Relaxed structures from a DFT study of interstitial C near the interface of SiO2 on the polar faces of 4H-SiC

They can include metastable forms and reference structures, such as a clean host or a free molecule. Learned potentials proposed many of the starting structures, and made any amorphous part.

A periodic cell (C183H16O126Si240, charge +1, net moment 1 μB), relaxed in HSE06:
565
Lattice="10.6704 11.089 0 -11.524 11.089 0 -0.8096 0.6209 25.9901" pbc="T T T"
Si 0.58 3.603 0.244
C 1.917 2.34 0.506
C 4.061 4.634 0.524
C 3.621 15.713 0.511
C -1.149 3.031 0.623
C -6.597 12.717 0.649
C 2.733 18.707 0.629
C -4.949 6.85 0.713
C 6.143 6.857 0.715
C 3.138 7.594 0.668
C -2.828 9.019 0.71
C 8.258 9.029 0.704
C -8.791 10.564 0.737
C 10.41 11.206 0.735
C -3.566 12.125 0.744
C 4.498 12.705 0.653
C 0.531 16.383 0.728
C -1.891 6.026 0.781
C 0.181 8.24 0.843
C -5.799 9.81 0.782
C 5.285 9.801 0.79
C 2.304 10.535 0.776
C -0.679 11.183 0.781
C 7.494 12.11 0.761
C 1.453 13.458 0.77
C -1.514 14.13 0.804
C -4.493 14.973 0.792
C 6.587 14.967 0.801
C -2.348 17.154 0.807
C -0.253 19.379 0.8
Si -7.916 13.99 1.201
Si 3.192 13.977 1.239
Si 2.313 16.935 1.176
C 1.039 5.181 1.274
Si 2.834 5.852 1.291
Si -3.242 7.304 1.334
Si -6.23 8.08 1.334
Si -4.069 10.319 1.279
Si 7.013 10.312 1.291
Si -10.083 11.771 1.32
Si -5.778 16.214 1.313
Si 5.291 16.21 1.307
Si 1.46 19.909 1.335
Si -2.363 4.302 1.366
Si 4.867 8.077 1.351
Si 1.883 8.805 1.381
Si -1.123 9.483 1.396
Si -7.072 11.038 1.355
Si 4.02 11.032 1.373
Si 1.025 11.74 1.393
Si 9.207 12.467 1.442
Si -4.932 13.258 1.359
Si 6.145 13.255 1.381
Si 0.175 14.662 1.395
Si -2.786 15.404 1.399
Si -0.661 17.673 1.438
Si -3.677 18.408 1.354
Si -1.553 20.592 1.363
Si -0.26 6.566 1.518
Si -1.897 12.444 1.512
C 1.076 4.25 2.285
C -7.904 13.984 3.147
C 2.314 16.936 3.126
C 2.834 5.897 3.223
C -3.222 7.317 3.227
C -6.228 8.075 3.216
C 4.892 8.093 3.235
C -4.069 10.313 3.195
C 7.034 10.326 3.2
C -7.069 11.039 3.234
C -10.054 11.795 3.214
C -4.93 13.24 3.241
C 3.187 13.987 3.167
C -5.785 16.208 3.214
C 5.282 16.204 3.203
C -3.648 18.417 3.237
C 1.473 19.907 3.223
C -1.527 20.628 3.245
C -1.488 1.427 3.292
C -2.383 4.363 3.25
C 1.901 8.809 3.261
C -1.105 9.529 3.275
C 4.029 11.038 3.251
C 1.037 11.757 3.271
C -1.925 12.48 3.343
C 6.155 13.246 3.257
C 0.189 14.699 3.27
C -2.786 15.45 3.269
C -0.653 17.669 3.289
C 0.543 3.681 3.381
C -0.248 6.602 3.359
Si -4.513 8.573 3.832
Si 6.603 8.589 3.847
Si -8.338 12.272 3.849
Si -6.198 14.479 3.846
Si 1.909 15.218 3.826
Si 4.007 17.436 3.827
Si 1.064 18.17 3.848
Si 0.21 1.878 3.922
Si 2.479 4.171 3.881
Si -3.687 5.603 3.852
Si 4.506 6.379 3.886
Si 1.502 7.092 3.905
Si -1.538 7.834 3.924
Si -7.496 9.312 3.862
Si 3.608 9.316 3.886
Si 0.611 10.035 3.899
Si -2.379 10.759 3.909
Si 8.729 10.772 3.883
Si -5.358 11.519 3.862
Si 5.736 11.523 3.874
Si 2.752 12.272 3.866
Si -0.22 12.988 3.93
Si -3.224 13.727 3.896
Si 7.859 13.732 3.891
Si 4.869 14.481 3.856
Si -1.078 15.939 3.896
Si -4.073 16.69 3.863
Si -1.942 18.905 3.885
Si 0.189 21.131 3.858
Si -0.764 4.924 3.982
C -3.664 5.603 5.745
C -4.513 8.571 5.732
C 6.595 8.579 5.742
C -8.344 12.273 5.75
C -6.214 14.479 5.744
C 1.913 15.222 5.735
C 4.019 17.44 5.728
C 1.064 18.174 5.741
C 0.2 1.917 5.782
C 2.349 4.143 5.758
C -0.677 4.872 5.822
C 4.474 6.362 5.768
C 1.49 7.084 5.782
C -1.526 7.825 5.796
C -7.494 9.313 5.753
C 3.607 9.311 5.775
C -10.476 10.05 5.754
C 0.616 10.037 5.788
C -2.38 10.763 5.785
C 8.726 10.775 5.764
C -5.359 11.512 5.751
C 5.739 11.513 5.76
C 2.753 12.268 5.766
C -0.229 12.993 5.8
C -3.23 13.729 5.773
C 7.867 13.733 5.769
C 4.879 14.477 5.75
C -1.081 15.947 5.771
C -4.077 16.694 5.751
C -1.939 18.911 5.765
Si 0.634 3.644 6.393
Si -2.394 4.369 6.399
Si 2.775 5.869 6.411
Si -0.225 6.605 6.405
Si -3.245 7.336 6.374
Si -6.218 8.074 6.37
Si 4.895 8.086 6.395
Si -9.193 8.809 6.382
Si 1.907 8.814 6.411
Si -1.094 9.547 6.417
Si -4.087 10.283 6.398
Si 7.018 10.292 6.397
Si -7.063 11.032 6.388
Si 4.034 11.036 6.401
Si -10.041 11.769 6.401
Si 1.052 11.767 6.413
Si -1.948 12.492 6.391
Si 9.147 12.498 6.386
Si -4.938 13.231 6.38
Si 6.152 13.234 6.382
Si -7.903 13.982 6.4
Si 3.18 13.989 6.394
Si 0.212 14.725 6.384
Si -2.793 15.457 6.377
Si -5.783 16.208 6.378
Si 5.292 16.208 6.365
Si 2.33 16.941 6.383
Si -0.644 17.678 6.369
Si -3.655 18.428 6.366
Si -1.513 20.636 6.389
C -5.376 5.121 8.244
C -3.242 7.34 8.243
C -0.639 17.68 8.242
C -3.66 18.431 8.237
C 0.645 3.639 8.26
C -2.376 4.366 8.264
C 2.762 5.852 8.294
C -0.215 6.595 8.267
C -6.214 8.073 8.262
C 4.89 8.078 8.279
C -9.193 8.808 8.27
C 1.907 8.808 8.292
C -1.088 9.546 8.293
C -4.086 10.286 8.286
C 7.017 10.292 8.285
C -7.065 11.03 8.281
C 4.034 11.031 8.293
C -10.046 11.771 8.284
C 1.051 11.768 8.298
C -1.949 12.487 8.26
C 9.151 12.492 8.252
C -4.944 13.222 8.258
C 6.152 13.225 8.261
C -7.91 13.982 8.288
C 3.184 13.983 8.288
C 0.217 14.725 8.259
C -2.792 15.453 8.251
C -5.793 16.206 8.252
C 2.329 16.94 8.277
C -1.512 20.637 8.272
Si -1.941 6.125 8.836
Si -4.529 14.951 8.841
Si 6.556 14.954 8.845
Si -2.36 17.212 8.825
Si -1.06 3.115 8.854
Si 1.053 5.358 8.923
Si -4.939 6.839 8.893
Si -7.912 7.574 8.914
Si 3.192 7.579 8.929
Si 0.197 8.315 8.917
Si -2.804 9.054 8.909
Si -5.791 9.791 8.922
Si 5.312 9.797 8.93
Si -8.767 10.531 8.912
Si 2.332 10.534 8.925
Si -11.762 11.275 8.905
Si -0.665 11.277 8.917
Si -3.65 12.013 8.918
Si 7.448 12.018 8.918
Si -6.639 12.746 8.943
Si 4.454 12.75 8.946
Si -9.614 13.498 8.928
Si 1.482 13.499 8.93
Si -1.483 14.201 8.852
Si -7.485 15.705 8.927
Si 3.602 15.706 8.92
Si 0.624 16.443 8.911
Si -5.356 17.929 8.895
Si -0.23 19.399 8.896
Si -3.225 20.145 8.902
C -1.044 3.1 10.709
C -1.937 6.127 10.678
C -1.47 14.187 10.709
C -4.539 14.94 10.686
C 6.553 14.942 10.689
C -2.361 17.215 10.669
C 1.052 5.349 10.823
C -4.935 6.836 10.785
C -7.906 7.574 10.816
C 3.195 7.575 10.826
C 0.194 8.302 10.799
C -2.803 9.05 10.798
C -5.79 9.789 10.822
C 5.311 9.793 10.828
C -8.771 10.531 10.797
C 2.327 10.532 10.808
C -11.765 11.282 10.793
C -0.669 11.281 10.803
C -3.646 12.016 10.825
C 7.453 12.02 10.824
C -9.616 13.505 10.827
C 1.481 13.505 10.832
C -7.484 15.703 10.825
C 3.609 15.704 10.823
C 0.624 16.437 10.817
C -5.356 17.925 10.785
C -0.233 19.391 10.784
C -3.227 20.141 10.792
C -6.643 12.744 10.866
C 4.453 12.746 10.869
Si -2.368 4.359 11.095
Si -2.79 15.448 11.092
Si -5.329 5.099 11.392
Si -0.259 6.567 11.402
Si -3.218 7.304 11.391
Si -9.202 8.805 11.415
Si 1.897 8.807 11.425
Si -1.086 9.549 11.4
Si -4.078 10.284 11.44
Si 7.022 10.287 11.44
Si -10.052 11.77 11.405
Si 1.044 11.771 11.413
Si -5.749 16.187 11.389
Si -0.684 17.656 11.394
Si -3.639 18.394 11.386
Si -1.51 20.638 11.391
Si -1.51 1.432 11.455
Si 0.603 3.627 11.459
Si 2.767 5.85 11.457
Si -6.199 8.066 11.464
Si 4.904 8.068 11.467
Si -7.077 11.003 11.479
Si 4.021 11.006 11.483
Si -1.938 12.52 11.458
Si -4.917 13.257 11.452
Si 6.178 13.259 11.455
Si -7.921 13.995 11.501
Si 3.173 13.996 11.504
Si 0.176 14.716 11.459
Si 2.336 16.939 11.453
C -2.358 4.339 12.816
C -2.784 15.43 12.813
C -5.28 5.084 13.268
C -0.286 6.534 13.297
C -3.197 7.27 13.282
C -9.219 8.8 13.287
C 1.878 8.799 13.294
C -1.082 9.561 13.265
C -4.077 10.281 13.324
C 7.022 10.284 13.325
C -10.047 11.771 13.259
C 1.048 11.77 13.267
C -5.704 16.173 13.264
C -0.711 17.624 13.291
C -3.621 18.361 13.277
C -1.507 20.651 13.257
C -1.514 1.455 13.427
C 0.564 3.629 13.406
C 2.786 5.863 13.356
C -6.179 8.058 13.403
C 4.922 8.06 13.403
C -7.078 10.982 13.399
C 4.018 10.984 13.4
C -1.942 12.544 13.432
C -4.902 13.269 13.38
C 6.194 13.269 13.383
C 0.136 14.718 13.409
C 2.357 16.951 13.355
C -7.94 14.013 13.457
C 3.154 14.013 13.463
Si -0.904 4.795 13.844
Si -3.46 5.438 13.791
Si -1.503 7.816 13.845
Si -1.33 15.886 13.842
Si -3.884 16.529 13.788
Si -1.926 18.906 13.838
Si -2.742 2.883 13.874
Si -6.543 6.3 13.922
Si 4.559 6.302 13.918
Si 1.421 7.074 13.894
Si -10.479 10.049 13.878
Si 0.617 10.048 13.884
Si -2.37 10.776 13.931
Si 8.73 10.777 13.927
Si -3.168 13.974 13.873
Si 0.994 18.164 13.891
Si 0.225 1.876 13.99
Si 2.249 4.198 14.033
Si -4.434 8.528 13.958
Si 6.667 8.529 13.957
Si -7.543 9.216 14.032
Si 3.557 9.22 14.031
Si -5.354 11.519 13.96
Si 5.74 11.519 13.962
Si -8.363 12.239 13.958
Si 2.732 12.238 13.966
Si -0.203 12.964 13.996
Si -6.173 14.507 13.957
Si 4.92 14.506 13.961
Si 1.818 15.289 14.041
C -2.377 4.409 15.131
C -2.804 15.501 15.13
H 1.259 7.145 15.34
H 0.832 18.236 15.337
O -6.304 6.162 15.549
O 4.803 6.166 15.543
O -1.559 7.943 15.474
O -10.427 10.216 15.52
O 0.666 10.211 15.527
O -1.978 19.034 15.466
O 0.428 1.659 15.648
O 1.999 4.482 15.646
O -4.107 8.56 15.587
O 6.999 8.56 15.585
O -7.773 8.934 15.648
O 3.329 8.945 15.646
O -2.365 10.51 15.56
O 8.739 10.511 15.556
O -5.454 11.519 15.575
O 5.619 11.518 15.575
O -8.573 12.118 15.587
O 2.521 12.113 15.595
O -6.007 14.721 15.584
O 5.082 14.719 15.59
O 0 12.744 15.655
O 1.563 15.575 15.655
Si -2.612 8.999 16.125
Si -3.03 20.089 16.121
H -2.394 4.449 16.215
Si -9.996 11.633 16.213
Si 1.098 11.626 16.222
H -2.822 15.542 16.214
Si -6.331 16.007 16.511
Si 4.754 16.003 16.519
H -0.701 1.751 17.081
Si 2.408 5.139 17.075
O 2.446 6.751 17.067
Si -8.027 8.242 17.108
Si 3.083 8.243 17.102
Si -5.293 11.819 17.138
Si 5.786 11.818 17.137
H -1.118 12.846 17.085
Si 1.968 16.222 17.093
O 2.007 17.837 17.085
O -4.06 12.839 17.319
O 7.011 12.853 17.297
O -7.638 15.667 17.393
O 3.448 15.662 17.403
O -5.246 16.368 17.645
O -4.831 5.27 17.655
O -2.351 8.933 17.692
O -6.624 12.536 17.73
O -2.763 20.019 17.686
O -6.574 8.181 17.798
O 4.541 8.174 17.779
O 6.081 10.388 17.847
O -9.881 11.49 17.813
O 1.21 11.472 17.823
O 4.456 12.517 17.755
O -1.096 1.515 17.929
O -5.028 10.388 17.857
O -1.494 12.622 17.945
O -9.024 9.095 18.055
O 2.087 9.085 18.058
O 1.512 4.592 18.301
O 1.078 15.669 18.324
Si -2.908 13.222 18.382
Si 8.166 13.22 18.36
O -2.393 3.752 18.488
O -2.812 14.843 18.51
Si -5.524 9.057 18.64
Si 5.586 9.053 18.623
O -2.158 6.458 18.693
O -2.572 17.541 18.69
Si -2.715 7.965 18.928
Si -9.623 10.317 18.929
Si 1.474 10.297 18.936
Si -3.127 19.048 18.921
O -4.324 8.055 19.042
O -4.737 19.145 19.034
Si -6.955 13.298 19.122
Si 4.123 13.285 19.145
Si -5.22 5.017 19.248
O -8.513 13.69 19.238
Si -5.64 16.12 19.238
O 2.564 13.682 19.266
O -6.026 14.565 19.394
O 5.057 14.552 19.406
Si -2.405 5.047 19.461
Si -2.827 16.141 19.478
Si 1.901 3.698 19.606
Si 1.459 14.785 19.641
H -6.266 5.911 19.734
O 0.08 9.973 19.676
O 7.725 12.51 19.748
H -6.693 17.011 19.715
O -0.355 21.1 19.66
O -3.334 12.515 19.775
O 4.865 9.545 19.966
O -6.23 9.553 19.991
O 0.547 2.964 20.102
O -3.871 5.201 20.126
O -8.585 10.66 20.146
O -4.3 16.311 20.126
O 2.509 10.64 20.155
O 0.107 14.079 20.18
O -2.05 8.558 20.261
O -6.557 12.25 20.275
O 4.522 12.238 20.301
O -2.454 19.635 20.252
O -1.297 4.809 20.607
O -1.74 15.915 20.644
Si 4.056 10.741 20.657
Si -7.04 10.766 20.658
O 2.444 4.644 20.838
Si -1.004 9.644 20.826
Si -1.432 20.746 20.808
O 2.011 15.727 20.87
Si -0.493 3.536 21.208
Si 8.235 12.214 21.244
O -1.837 10.94 21.317
O 9.219 10.928 21.297
Si -2.832 12.219 21.272
Si -0.937 14.662 21.283
O -1.535 2.409 21.671
O -1.968 13.516 21.732
O 1.021 6.64 21.786
O 0.621 17.761 21.753
Si 1.653 5.19 22.149
O -0.264 8.951 22.098
O -0.663 20.083 22.075
O 4.523 10.626 22.207
O -6.592 10.691 22.216
O -4.156 11.99 22.201
O 6.915 12.011 22.186
Si 1.227 16.312 22.166
O 0.446 4.118 22.404
O -0.01 15.281 22.482
Si 0.124 7.549 22.774
Si -0.236 18.695 22.755
Si -5.461 11.511 23.05
Si 5.612 11.507 23.035
O -1.238 6.709 23.132
O -1.561 17.86 23.213
O 2.522 5.444 23.499
O 2.105 16.568 23.504
O 4.755 12.639 23.775
O -6.245 12.665 23.841
O -2.718 4.393 23.986
O 0.714 18.951 24.049
O 1.038 7.79 24.117
O -2.711 15.544 24.133
O 3.67 14.765 24.249
O -1.557 1.99 24.275
Si -1.711 5.679 24.273
O -6.035 5.979 24.328
O 3.855 8.107 24.307
O -7.162 8.187 24.288
O -4.397 8.2 24.334
O 2.286 10.022 24.345
O -8.786 10.073 24.309
O -4.948 10.604 24.276
O 6.162 10.662 24.289
O -11.121 11.36 24.311
O -8.835 12.613 24.325
O -1.774 13.115 24.343
O -7.408 14.774 24.259
O -6.45 17.064 24.326
O -4.9 19.337 24.298
O -2.815 21.423 24.349
O -2.396 10.368 24.36
O -0.02 11.241 24.355
O 2.208 12.607 24.387
Si -1.947 16.959 24.486
Si 3.239 16.244 24.613
Si -7.85 16.252 24.604
Si -7.41 13.268 24.749
Si 3.649 13.261 24.748
O -0.337 4.957 24.791
Si -5.789 7.499 24.838
Si 5.279 7.501 24.838
Si -8.674 8.532 24.765
Si 2.354 8.478 24.793
Si -3.787 9.657 24.845
Si 7.291 9.664 24.838
Si -2.585 3.062 24.944
Si -9.612 11.31 24.877
Si 1.478 11.277 24.921
Si -1.48 11.623 24.908
Si 9.582 11.633 24.86
Si -2.734 14.205 25.071
O -0.544 16.743 25.312
O -2.408 6.674 25.36
O -4.077 13.219 25.363
O 6.801 13.183 25.35
O -2.981 17.858 25.365
H -10.168 13.75 25.467
H -0.652 8.801 25.74
H -6.633 10.438 25.679
H 4.45 10.431 25.687
H 0.56 14.086 25.666
H -5.277 15.59 25.687
H 5.785 15.576 25.697
H -1.084 19.947 25.696
